Relaxed surfaces of Zr2Te3 (R-3)

Miller indices refer to the conventional cell with roughly a = 7.0 Å, c = 20.3 Å. A slab's termination, or an adsorbate's site, needn't be the most stable one. Unless it was free, the lattice is the bulk crystal's, which may come from another functional.

A (2-1-13) slab (18 Te and 12 Zr atoms), relaxed in r2SCAN+rVV10 with the first 10 atoms held:
30
Lattice="7.829 0 0 3.1155 11.6893 0 0 0 23.0133" pbc="T T F"
Zr 3.115 5.429 10.598
Te 4.464 0.978 11.878
Te 6.508 8.603 11.9
Te 5.558 4.793 12.02
Zr 7.03 2.3 12.147
Zr 8.17 6.169 12.092
Zr 9.006 10.119 12.201
Te 3.789 11.495 12.273
Te 1.767 3.621 12.415
Te 2.838 7.686 12.393
Te 6.091 11.02 7.933
Te 3.572 3.225 8.698
Te 4.625 7.136 8.663
Te 7.632 2.412 9.103
Te 8.519 6.13 9.104
Zr 7.061 8.604 9.248
Te 9.583 9.832 9.171
Zr 5.225 0.824 9.265
Zr 5.979 4.632 9.311
Zr 3.798 11.586 9.55
Zr 6.197 10.868 13.893
Zr 0.162 0.091 14.939
Te 7.445 6.355 14.968
Te 6.451 2.508 15.072
Zr 1.145 3.916 15.056
Zr 2.191 7.564 15.067
Te 8.662 10.167 15.207
Te 2.614 1.425 15.652
Te 4.598 9.227 15.652
Te 3.392 5.296 16.107

A (2-1-13) slab (18 Te and 12 Zr atoms), relaxed in r2SCAN+rVV10 with the first 13 atoms held:
30
Lattice="7.829 0 0 3.1155 11.6893 0 0 0 23.0133" pbc="T T F"
Te 6.091 11.02 6.683
Te 3.572 3.225 7.448
Te 4.625 7.136 7.413
Te 7.632 2.412 7.853
Te 8.519 6.13 7.854
Te 9.583 9.832 7.921
Zr 5.225 0.824 8.015
Zr 7.061 8.604 7.998
Zr 5.979 4.632 8.061
Zr 3.798 11.586 8.3
Zr 3.115 5.429 9.348
Te 4.464 0.978 10.628
Te 6.508 8.603 10.65
Zr 7.067 2.217 10.73
Te 5.547 4.759 10.845
Zr 8.177 6.134 10.839
Zr 9.055 10.158 10.815
Te 1.832 3.547 11.018
Te 2.886 7.713 11.027
Te 3.939 11.423 11.009
Zr 6.298 10.84 12.642
Zr 0.272 0.055 13.665
Te 6.569 2.462 13.728
Zr 1.257 3.876 13.68
Te 7.558 6.321 13.714
Zr 2.308 7.524 13.721
Te 8.782 10.133 13.883
Te 2.706 1.41 14.376
Te 4.686 9.189 14.385
Te 3.531 5.248 14.697

A (2-1-13) slab with H added as an adsorbate (1 H, 18 Te and 12 Zr atoms), relaxed in r2SCAN+rVV10 with the first 19 atoms held:
31
Lattice="7.829 0 0 3.1155 11.6893 0 0 0 23.0133" pbc="T T F"
Te 3.392 5.296 5.657
Te 2.614 1.425 6.111
Te 4.598 9.227 6.111
Te 8.662 10.167 6.557
Te 6.451 2.508 6.691
Zr 1.145 3.916 6.707
Zr 2.191 7.564 6.696
Zr 0.162 0.091 6.824
Te 7.445 6.355 6.795
Zr 6.197 10.868 7.87
Te 1.767 3.621 9.348
Te 2.838 7.686 9.37
Te 3.789 11.495 9.49
Zr 7.03 2.3 9.617
Zr 9.006 10.119 9.562
Te 5.558 4.793 9.743
Zr 8.17 6.169 9.671
Te 4.464 0.978 9.885
Te 6.508 8.603 9.863
Zr 3.23 5.491 11.357
H 9.213 9.527 11.465
Zr 10.687 10.864 12.18
Zr 6.004 4.436 12.455
Zr 7.445 8.826 12.497
Zr 4.929 0.776 12.621
Te 7.567 2.039 12.556
Te 8.503 6.084 12.656
Te 3.497 3.22 13.125
Te 4.903 7.096 13.096
Te 5.61 10.95 13.059
Te 9.091 10.243 14.395

A (2-1-13) slab with H added as an adsorbate (1 H, 18 Te and 12 Zr atoms), relaxed in r2SCAN+rVV10 with the first 19 atoms held:
31
Lattice="7.829 0 0 3.1155 11.6893 0 0 0 23.0133" pbc="T T F"
Te 3.392 5.296 5.657
Te 2.614 1.425 6.111
Te 4.598 9.227 6.111
Te 8.662 10.167 6.557
Te 6.451 2.508 6.691
Zr 1.145 3.916 6.707
Zr 2.191 7.564 6.696
Zr 0.162 0.091 6.824
Te 7.445 6.355 6.795
Zr 6.197 10.868 7.87
Te 1.767 3.621 9.348
Te 2.838 7.686 9.37
Te 3.789 11.495 9.49
Zr 7.03 2.3 9.617
Zr 9.006 10.119 9.562
Te 5.558 4.793 9.743
Zr 8.17 6.169 9.671
Te 4.464 0.978 9.885
Te 6.508 8.603 9.863
Zr 3.102 5.494 11.332
H 5.149 9.887 11.816
Zr 3.943 11.399 12.268
Zr 6.014 4.514 12.447
Zr 5.161 0.876 12.54
Te 7.684 2.292 12.643
Te 8.375 6.285 12.642
Zr 6.747 9.022 12.562
Te 9.486 9.876 12.593
Te 3.54 3.239 13.073
Te 4.697 7.046 13.219
Te 6.098 11.305 14.193

A (2-1-13) slab (18 Te and 12 Zr atoms), relaxed in r2SCAN+rVV10 with the first 19 atoms held:
30
Lattice="7.829 0 0 3.1155 11.6893 0 0 0 23.0133" pbc="T T F"
Te 3.392 5.296 5.657
Te 2.614 1.425 6.111
Te 4.598 9.227 6.111
Te 8.662 10.167 6.557
Te 6.451 2.508 6.691
Zr 1.145 3.916 6.707
Zr 2.191 7.564 6.696
Zr 0.162 0.091 6.824
Te 7.445 6.355 6.795
Zr 6.197 10.868 7.87
Te 1.767 3.621 9.348
Te 2.838 7.686 9.37
Te 3.789 11.495 9.49
Zr 7.03 2.3 9.617
Zr 9.006 10.119 9.562
Te 5.558 4.793 9.743
Zr 8.17 6.169 9.671
Te 4.464 0.978 9.885
Te 6.508 8.603 9.863
Zr 3.207 5.469 11.34
Zr 2.937 10.902 12.182
Zr 6.002 4.43 12.457
Zr 7.401 8.761 12.513
Zr 4.999 0.688 12.592
Te 7.595 2.053 12.558
Te 8.505 6.046 12.669
Te 3.522 3.161 13.071
Te 4.872 7.063 13.103
Te 5.653 10.931 13.098
Te 9.173 10.107 14.323

A (2-1-13) slab with S added as an adsorbate (1 S, 18 Te and 12 Zr atoms), relaxed in r2SCAN+rVV10 with the first 19 atoms held:
31
Lattice="7.829 0 0 3.1155 11.6893 0 0 0 23.0133" pbc="T T F"
Te 3.392 5.296 5.657
Te 2.614 1.425 6.111
Te 4.598 9.227 6.111
Te 8.662 10.167 6.557
Te 6.451 2.508 6.691
Zr 1.145 3.916 6.707
Zr 2.191 7.564 6.696
Zr 0.162 0.091 6.824
Te 7.445 6.355 6.795
Zr 6.197 10.868 7.87
Te 1.767 3.621 9.348
Te 2.838 7.686 9.37
Te 3.789 11.495 9.49
Zr 7.03 2.3 9.617
Zr 9.006 10.119 9.562
Te 5.558 4.793 9.743
Zr 8.17 6.169 9.671
Te 4.464 0.978 9.885
Te 6.508 8.603 9.863
Zr 3.698 5.993 11.781
Zr 3.681 10.92 12.234
S 4.097 8.454 12.312
Zr 6.341 4.344 12.439
Zr 5.171 0.995 12.523
Te 7.882 2.038 12.57
Te 8.674 6.128 12.598
Te 9.002 9.896 12.603
Zr 6.545 8.329 12.687
Te 3.673 3.31 12.976
Te 6.034 11.058 13.848
Te 5.327 6.247 14.306

A (2-1-13) slab with S added as an adsorbate (1 S, 18 Te and 12 Zr atoms), relaxed in r2SCAN+rVV10 with the first 19 atoms held:
31
Lattice="7.829 0 0 3.1155 11.6893 0 0 0 23.0133" pbc="T T F"
Te 3.392 5.296 5.657
Te 2.614 1.425 6.111
Te 4.598 9.227 6.111
Te 8.662 10.167 6.557
Te 6.451 2.508 6.691
Zr 1.145 3.916 6.707
Zr 2.191 7.564 6.696
Zr 0.162 0.091 6.824
Te 7.445 6.355 6.795
Zr 6.197 10.868 7.87
Te 1.767 3.621 9.348
Te 2.838 7.686 9.37
Te 3.789 11.495 9.49
Zr 7.03 2.3 9.617
Zr 9.006 10.119 9.562
Te 5.558 4.793 9.743
Zr 8.17 6.169 9.671
Te 4.464 0.978 9.885
Te 6.508 8.603 9.863
Zr 3.18 5.412 11.301
Te 7.747 2.283 12.429
Te 9.672 9.793 12.428
Zr 6.033 4.592 12.46
Zr 7.07 8.56 12.514
Te 8.547 6.089 12.68
Zr 5.22 0.758 12.783
Te 3.631 3.211 13.133
Te 4.677 7.08 13.183
Te 5.96 10.905 13.67
Zr 3.145 11.682 14
S 5.999 0.603 15.268

A (2-1-13) slab with S added as an adsorbate (1 S, 18 Te and 12 Zr atoms), relaxed in r2SCAN+rVV10 with the first 13 atoms held:
31
Lattice="7.829 0 0 3.1155 11.6893 0 0 0 23.0133" pbc="T T F"
Te 6.091 11.02 6.683
Te 3.572 3.225 7.448
Te 4.625 7.136 7.413
Te 7.632 2.412 7.853
Te 8.519 6.13 7.854
Te 9.583 9.832 7.921
Zr 5.225 0.824 8.015
Zr 7.061 8.604 7.998
Zr 5.979 4.632 8.061
Zr 3.798 11.586 8.3
Zr 3.115 5.429 9.348
Te 4.464 0.978 10.628
Te 6.508 8.603 10.65
Zr 7.037 2.263 10.716
Zr 9.036 10.175 10.732
Zr 8.173 6.147 10.834
Te 5.527 4.793 10.853
Te 1.813 3.554 11.01
Te 2.874 7.729 11.004
Te 3.84 11.487 11.117
Zr 6.279 10.847 12.686
Te 6.689 2.413 13.677
Zr 1.299 3.9 13.693
Te 7.591 6.334 13.71
Zr 2.335 7.537 13.715
Te 8.839 10.155 13.755
Te 2.842 1.445 14.296
Te 4.78 9.1 14.305
Zr 0.273 0.041 14.642
Te 3.576 5.264 14.685
S 7.722 0.16 16.808

A (2-1-13) slab (18 Te and 12 Zr atoms), relaxed in r2SCAN+rVV10 with the first 19 atoms held:
30
Lattice="7.829 0 0 3.1155 11.6893 0 0 0 23.0133" pbc="T T F"
Te 3.392 5.296 5.657
Te 2.614 1.425 6.111
Te 4.598 9.227 6.111
Te 8.662 10.167 6.557
Te 6.451 2.508 6.691
Zr 1.145 3.916 6.707
Zr 2.191 7.564 6.696
Zr 0.162 0.091 6.824
Te 7.445 6.355 6.795
Zr 6.197 10.868 7.87
Te 1.767 3.621 9.348
Te 2.838 7.686 9.37
Te 3.789 11.495 9.49
Zr 7.03 2.3 9.617
Zr 9.006 10.119 9.562
Te 5.558 4.793 9.743
Zr 8.17 6.169 9.671
Te 4.464 0.978 9.885
Te 6.508 8.603 9.863
Zr 3.134 5.427 11.291
Zr 3.82 11.582 12.214
Zr 5.236 0.796 12.496
Zr 5.992 4.624 12.459
Zr 7.085 8.629 12.515
Te 9.613 9.821 12.589
Te 7.637 2.399 12.661
Te 8.507 6.135 12.684
Te 3.59 3.199 13.101
Te 4.663 7.136 13.143
Te 6.102 11.017 13.846

A (2-1-13) slab (18 Te and 12 Zr atoms), relaxed in HSE06+D4 with the first 19 atoms held:
30
Lattice="7.829 0 0 3.1155 11.6893 0 0 0 23.0133" pbc="T T F"
Te 3.392 5.296 5.657
Te 2.614 1.425 6.111
Te 4.598 9.227 6.111
Te 8.662 10.167 6.557
Te 6.451 2.508 6.691
Zr 1.145 3.916 6.707
Zr 2.191 7.564 6.696
Zr 0.162 0.091 6.824
Te 7.445 6.355 6.795
Zr 6.197 10.868 7.87
Te 1.767 3.621 9.348
Te 2.838 7.686 9.37
Te 3.789 11.495 9.49
Zr 7.03 2.3 9.617
Zr 9.006 10.119 9.562
Te 5.558 4.793 9.743
Zr 8.17 6.169 9.671
Te 4.464 0.978 9.885
Te 6.508 8.603 9.863
Zr 3.149 5.425 11.27
Zr 3.93 11.564 12.208
Zr 6.031 4.555 12.42
Zr 5.289 0.787 12.456
Zr 7.187 8.646 12.466
Te 9.696 9.828 12.534
Te 7.693 2.363 12.601
Te 8.529 6.118 12.647
Te 3.623 3.18 13.043
Te 4.752 7.108 13.053
Te 6.198 10.999 13.829

A (2-1-13) slab with H added as an adsorbate (1 H, 18 Te and 12 Zr atoms), relaxed in HSE06+D4 with the first 19 atoms held:
31
Lattice="7.829 0 0 3.1155 11.6893 0 0 0 23.0133" pbc="T T F"
Te 3.392 5.296 5.657
Te 2.614 1.425 6.111
Te 4.598 9.227 6.111
Te 8.662 10.167 6.557
Te 6.451 2.508 6.691
Zr 1.145 3.916 6.707
Zr 2.191 7.564 6.696
Zr 0.162 0.091 6.824
Te 7.445 6.355 6.795
Zr 6.197 10.868 7.87
Te 1.767 3.621 9.348
Te 2.838 7.686 9.37
Te 3.789 11.495 9.49
Zr 7.03 2.3 9.617
Zr 9.006 10.119 9.562
Te 5.558 4.793 9.743
Zr 8.17 6.169 9.671
Te 4.464 0.978 9.885
Te 6.508 8.603 9.863
Zr 3.247 5.509 11.342
H 9.241 9.518 11.445
Zr 10.706 10.87 12.149
Zr 6.031 4.399 12.421
Te 7.59 2.022 12.524
Zr 7.486 8.836 12.459
Zr 4.959 0.777 12.59
Te 8.509 6.076 12.62
Te 3.511 3.21 13.037
Te 4.958 7.066 13.048
Te 5.64 10.94 12.975
Te 9.105 10.252 14.347

A (2-1-13) slab with S added as an adsorbate (1 S, 18 Te and 12 Zr atoms), relaxed in HSE06+D4 with the first 19 atoms held:
31
Lattice="7.829 0 0 3.1155 11.6893 0 0 0 23.0133" pbc="T T F"
Te 3.392 5.296 5.657
Te 2.614 1.425 6.111
Te 4.598 9.227 6.111
Te 8.662 10.167 6.557
Te 6.451 2.508 6.691
Zr 1.145 3.916 6.707
Zr 2.191 7.564 6.696
Zr 0.162 0.091 6.824
Te 7.445 6.355 6.795
Zr 6.197 10.868 7.87
Te 1.767 3.621 9.348
Te 2.838 7.686 9.37
Te 3.789 11.495 9.49
Zr 7.03 2.3 9.617
Zr 9.006 10.119 9.562
Te 5.558 4.793 9.743
Zr 8.17 6.169 9.671
Te 4.464 0.978 9.885
Te 6.508 8.603 9.863
Zr 3.182 5.406 11.268
Te 7.79 2.306 12.393
Zr 6.05 4.578 12.435
Te 9.711 9.788 12.39
Zr 7.131 8.553 12.473
Te 8.567 6.076 12.646
Zr 5.296 0.763 12.724
Te 3.661 3.206 13.074
Te 4.72 7.073 13.105
Te 6.004 10.914 13.513
Zr 0.082 0.003 13.929
S 6.046 0.594 15.183

A (2-1-13) slab (18 Te and 12 Zr atoms), relaxed in RPBE with the first 10 atoms held:
30
Lattice="7.9848 0 0 3.1217 11.8243 0 0 0 23.1228" pbc="T T F"
Zr 3.122 5.5 10.64
Te 4.523 0.983 11.936
Te 6.577 8.721 11.956
Te 5.612 4.856 12.059
Zr 7.114 2.338 12.209
Zr 8.263 6.251 12.152
Zr 9.087 10.249 12.267
Te 3.753 11.644 12.36
Te 1.72 3.693 12.483
Te 2.788 7.779 12.463
Te 6.109 11.152 8.005
Te 3.639 3.277 8.709
Te 4.684 7.197 8.668
Te 7.727 2.441 9.129
Te 8.638 6.205 9.135
Te 9.675 9.961 9.191
Zr 5.298 0.835 9.31
Zr 6.056 4.696 9.342
Zr 7.133 8.696 9.285
Zr 3.75 11.726 9.602
Zr 6.177 11.009 14.022
Zr 0.089 0.132 15.035
Te 7.45 6.454 15.019
Zr 9.02 4.015 15.143
Te 6.511 2.561 15.169
Zr 2.052 7.664 15.155
Te 8.709 10.312 15.301
Te 2.552 1.476 15.749
Te 4.516 9.379 15.765
Te 3.077 5.455 16.534

A (2-1-13) slab (18 Te and 12 Zr atoms), relaxed in RPBE with the first 19 atoms held:
30
Lattice="7.9848 0 0 3.1217 11.8243 0 0 0 23.1228" pbc="T T F"
Te 3.077 5.455 5.339
Te 2.552 1.476 6.124
Te 4.516 9.379 6.108
Te 8.709 10.312 6.572
Te 6.511 2.561 6.704
Zr 9.02 4.015 6.73
Zr 2.052 7.664 6.718
Zr 0.089 0.132 6.838
Te 7.45 6.454 6.854
Zr 6.177 11.009 7.85
Te 1.72 3.693 9.39
Te 2.788 7.779 9.41
Te 3.753 11.644 9.513
Zr 9.087 10.249 9.606
Zr 7.114 2.338 9.663
Zr 8.263 6.251 9.721
Te 5.612 4.856 9.814
Te 4.523 0.983 9.937
Te 6.577 8.721 9.917
Zr 3.162 5.491 11.381
Zr 3.779 11.721 12.27
Zr 6.078 4.691 12.537
Zr 5.318 0.799 12.558
Zr 7.167 8.728 12.585
Te 7.739 2.427 12.742
Te 9.714 9.945 12.674
Te 8.635 6.211 12.763
Te 3.67 3.25 13.21
Te 4.726 7.203 13.243
Te 6.127 11.15 13.885

A (2-1-13) slab with H added as an adsorbate (1 H, 18 Te and 12 Zr atoms), relaxed in RPBE with the first 19 atoms held:
31
Lattice="7.9848 0 0 3.1217 11.8243 0 0 0 23.1228" pbc="T T F"
Te 3.077 5.455 5.339
Te 2.552 1.476 6.124
Te 4.516 9.379 6.108
Te 8.709 10.312 6.572
Te 6.511 2.561 6.704
Zr 9.02 4.015 6.73
Zr 2.052 7.664 6.718
Zr 0.089 0.132 6.838
Te 7.45 6.454 6.854
Zr 6.177 11.009 7.85
Te 1.72 3.693 9.39
Te 2.788 7.779 9.41
Te 3.753 11.644 9.513
Zr 9.087 10.249 9.606
Zr 7.114 2.338 9.663
Zr 8.263 6.251 9.721
Te 5.612 4.856 9.814
Te 4.523 0.983 9.937
Te 6.577 8.721 9.917
Zr 3.267 5.568 11.458
H 9.349 9.667 11.521
Zr 10.816 11.038 12.246
Zr 6.096 4.486 12.529
Te 7.67 2.073 12.641
Zr 7.562 8.969 12.55
Zr 5.001 0.797 12.688
Te 8.625 6.18 12.734
Te 5.648 11.066 13.134
Te 3.567 3.277 13.237
Te 4.994 7.145 13.201
Te 9.203 10.406 14.482

A (2-1-13) slab with H added as an adsorbate (1 H, 18 Te and 12 Zr atoms), relaxed in RPBE with the first 19 atoms held:
31
Lattice="7.9848 0 0 3.1217 11.8243 0 0 0 23.1228" pbc="T T F"
Te 3.077 5.455 5.339
Te 2.552 1.476 6.124
Te 4.516 9.379 6.108
Te 8.709 10.312 6.572
Te 6.511 2.561 6.704
Zr 9.02 4.015 6.73
Zr 2.052 7.664 6.718
Zr 0.089 0.132 6.838
Te 7.45 6.454 6.854
Zr 6.177 11.009 7.85
Te 1.72 3.693 9.39
Te 2.788 7.779 9.41
Te 3.753 11.644 9.513
Zr 9.087 10.249 9.606
Zr 7.114 2.338 9.663
Zr 8.263 6.251 9.721
Te 5.612 4.856 9.814
Te 4.523 0.983 9.937
Te 6.577 8.721 9.917
Zr 3.124 5.567 11.42
H 5.145 9.983 11.899
Zr 3.909 11.516 12.326
Zr 6.109 4.553 12.522
Zr 5.254 0.906 12.603
Zr 6.789 9.147 12.637
Te 7.805 2.31 12.718
Te 8.494 6.357 12.718
Te 9.567 10.006 12.683
Te 3.61 3.29 13.17
Te 4.777 7.092 13.335
Te 6.121 11.462 14.252

A (2-1-13) slab (18 Te and 12 Zr atoms), relaxed in RPBE with the first 19 atoms held:
30
Lattice="7.9848 0 0 3.1217 11.8243 0 0 0 23.1228" pbc="T T F"
Te 3.077 5.455 5.339
Te 2.552 1.476 6.124
Te 4.516 9.379 6.108
Te 8.709 10.312 6.572
Te 6.511 2.561 6.704
Zr 9.02 4.015 6.73
Zr 2.052 7.664 6.718
Zr 0.089 0.132 6.838
Te 7.45 6.454 6.854
Zr 6.177 11.009 7.85
Te 1.72 3.693 9.39
Te 2.788 7.779 9.41
Te 3.753 11.644 9.513
Zr 9.087 10.249 9.606
Zr 7.114 2.338 9.663
Zr 8.263 6.251 9.721
Te 5.612 4.856 9.814
Te 4.523 0.983 9.937
Te 6.577 8.721 9.917
Zr 3.243 5.539 11.45
Zr 2.926 11.055 12.252
Zr 6.093 4.464 12.527
Te 7.7 2.07 12.647
Zr 7.519 8.884 12.572
Zr 5.082 0.671 12.652
Te 8.625 6.122 12.743
Te 3.601 3.19 13.17
Te 4.964 7.093 13.224
Te 5.697 11.026 13.18
Te 9.306 10.23 14.407

A (2-1-13) slab with OH added as an adsorbate (1 H, 1 O, 18 Te and 12 Zr atoms), relaxed in RPBE with the first 17 atoms held:
32
Lattice="7.9848 0 0 3.1217 11.8243 0 0 0 23.1228" pbc="T T F"
Te 6.109 11.152 6.755
Te 4.684 7.197 7.418
Te 3.639 3.277 7.459
Te 7.727 2.441 7.879
Te 8.638 6.205 7.885
Te 9.675 9.961 7.941
Zr 7.133 8.696 8.035
Zr 5.298 0.835 8.06
Zr 6.056 4.696 8.092
Zr 3.75 11.726 8.352
Zr 3.122 5.5 9.39
Te 4.523 0.983 10.686
Te 6.577 8.721 10.706
Te 5.612 4.856 10.809
Zr 8.263 6.251 10.902
Zr 7.114 2.338 10.959
Zr 9.087 10.249 11.017
Te 1.769 3.628 11.065
Te 2.835 7.817 11.086
Te 3.782 11.623 11.221
Zr 6.298 10.995 12.759
Zr 1.183 4.033 13.763
Te 7.542 6.42 13.77
Zr 2.142 7.638 13.792
Te 6.749 2.432 13.878
Te 8.874 10.302 14.003
Te 2.831 1.535 14.382
Te 4.712 9.223 14.376
Zr 0.348 0.072 14.621
Te 3.212 5.448 15.184
O 0.145 0.117 16.521
H 0.525 0.004 17.401

A (2-1-13) slab with OH added as an adsorbate (1 H, 1 O, 18 Te and 12 Zr atoms), relaxed in RPBE with the first 19 atoms held:
32
Lattice="7.9848 0 0 3.1217 11.8243 0 0 0 23.1228" pbc="T T F"
Te 3.077 5.455 5.339
Te 2.552 1.476 6.124
Te 4.516 9.379 6.108
Te 8.709 10.312 6.572
Te 6.511 2.561 6.704
Zr 9.02 4.015 6.73
Zr 2.052 7.664 6.718
Zr 0.089 0.132 6.838
Te 7.45 6.454 6.854
Zr 6.177 11.009 7.85
Te 1.72 3.693 9.39
Te 2.788 7.779 9.41
Te 3.753 11.644 9.513
Zr 9.087 10.249 9.606
Zr 7.114 2.338 9.663
Zr 8.263 6.251 9.721
Te 5.612 4.856 9.814
Te 4.523 0.983 9.937
Te 6.577 8.721 9.917
Zr 3.237 5.474 11.396
Zr 5.363 0.748 12.547
Zr 6.177 4.637 12.518
Te 9.848 9.928 12.541
Te 7.878 2.285 12.605
Zr 7.252 8.657 12.557
Te 8.71 6.161 12.761
Te 3.781 3.209 13.237
Te 4.817 7.125 13.284
Te 6.315 11.061 13.994
Zr 3.45 11.716 14.016
O 7.734 0.034 15.826
H 7.249 0.07 16.657

A (2-1-13) slab (18 Te and 12 Zr atoms), relaxed in RPBE with the first 17 atoms held:
30
Lattice="7.9848 0 0 3.1217 11.8243 0 0 0 23.1228" pbc="T T F"
Te 6.109 11.152 6.755
Te 4.684 7.197 7.418
Te 3.639 3.277 7.459
Te 7.727 2.441 7.879
Te 8.638 6.205 7.885
Te 9.675 9.961 7.941
Zr 7.133 8.696 8.035
Zr 5.298 0.835 8.06
Zr 6.056 4.696 8.092
Zr 3.75 11.726 8.352
Zr 3.122 5.5 9.39
Te 4.523 0.983 10.686
Te 6.577 8.721 10.706
Te 5.612 4.856 10.809
Zr 8.263 6.251 10.902
Zr 7.114 2.338 10.959
Zr 9.087 10.249 11.017
Te 1.778 3.637 11.093
Te 2.832 7.812 11.109
Te 3.847 11.602 11.099
Zr 6.236 10.987 12.778
Zr 0.138 0.127 13.766
Zr 1.119 3.997 13.773
Te 7.522 6.433 13.767
Zr 2.129 7.641 13.816
Te 6.576 2.558 13.909
Te 8.771 10.291 14.048
Te 2.603 1.468 14.481
Te 4.555 9.369 14.512
Te 3.209 5.416 15.116

A (2-1-13) slab (18 Te and 12 Zr atoms), relaxed in RPBE with the first 11 atoms held:
30
Lattice="7.9848 0 0 3.1217 11.8243 0 0 0 23.1228" pbc="T T F"
Te 6.109 11.152 6.755
Te 4.684 7.197 7.418
Te 3.639 3.277 7.459
Te 7.727 2.441 7.88
Te 8.638 6.205 7.885
Te 9.675 9.961 7.941
Zr 7.133 8.696 8.035
Zr 5.299 0.835 8.06
Zr 6.056 4.696 8.092
Zr 3.75 11.726 8.352
Zr 3.122 5.5 9.39
Te 4.443 0.961 10.777
Zr 7.108 2.2 10.787
Te 6.638 8.782 10.8
Te 5.6 4.813 10.883
Zr 8.264 6.233 10.894
Zr 9.175 10.351 10.869
Te 1.753 3.619 11.077
Te 2.839 7.811 11.101
Te 3.939 11.569 11.089
Zr 6.268 10.983 12.841
Zr 0.175 0.112 13.749
Te 6.611 2.529 13.821
Zr 1.144 3.963 13.769
Te 7.574 6.42 13.773
Zr 2.18 7.627 13.819
Te 8.837 10.284 13.992
Te 2.613 1.471 14.515
Te 4.578 9.357 14.543
Te 3.234 5.395 15.12

A (2-1-13) slab with S added as an adsorbate (1 S, 18 Te and 12 Zr atoms), relaxed in RPBE with the first 19 atoms held:
31
Lattice="7.9848 0 0 3.1217 11.8243 0 0 0 23.1228" pbc="T T F"
Te 3.077 5.455 5.339
Te 2.552 1.476 6.124
Te 4.516 9.379 6.108
Te 8.709 10.312 6.572
Te 6.511 2.561 6.704
Zr 9.02 4.015 6.73
Zr 2.052 7.664 6.718
Zr 0.089 0.132 6.838
Te 7.45 6.454 6.854
Zr 6.177 11.009 7.85
Te 1.72 3.693 9.39
Te 2.788 7.779 9.41
Te 3.753 11.644 9.513
Zr 9.087 10.249 9.606
Zr 7.114 2.338 9.663
Zr 8.263 6.251 9.721
Te 5.612 4.856 9.814
Te 4.523 0.983 9.937
Te 6.577 8.721 9.917
Zr 3.216 5.477 11.4
Te 7.878 2.334 12.501
Zr 6.131 4.647 12.536
Te 9.802 9.914 12.485
Zr 7.176 8.679 12.588
Zr 5.351 0.767 12.832
Te 8.676 6.179 12.758
Te 3.72 3.242 13.221
Te 4.768 7.141 13.293
Te 6.113 11.013 13.909
Zr 3.207 11.809 14.021
S 6.259 0.562 15.36

A (2-1-13) slab with S added as an adsorbate (1 S, 18 Te and 12 Zr atoms), relaxed in RPBE with the first 11 atoms held:
31
Lattice="7.9848 0 0 3.1217 11.8243 0 0 0 23.1228" pbc="T T F"
Te 6.109 11.152 6.755
Te 4.684 7.197 7.418
Te 3.639 3.277 7.459
Te 7.727 2.441 7.88
Te 8.638 6.205 7.885
Te 9.675 9.961 7.941
Zr 7.133 8.696 8.035
Zr 5.299 0.835 8.06
Zr 6.056 4.696 8.092
Zr 3.75 11.726 8.352
Zr 3.122 5.5 9.39
Te 4.414 0.999 10.757
Zr 7.057 2.265 10.76
Te 6.581 8.817 10.784
Zr 9.119 10.379 10.773
Te 5.57 4.864 10.891
Zr 8.24 6.284 10.881
Te 1.709 3.652 11.065
Te 2.812 7.844 11.065
Te 3.794 11.656 11.197
Zr 6.233 11.034 12.879
Te 6.733 2.492 13.772
Zr 1.16 4.037 13.772
Te 7.577 6.471 13.764
Zr 2.185 7.665 13.797
Te 8.873 10.322 13.847
Te 2.729 1.534 14.439
Te 4.659 9.285 14.451
Zr 0.146 0.118 14.83
Te 3.256 5.445 15.105
S 7.742 0.246 17.01
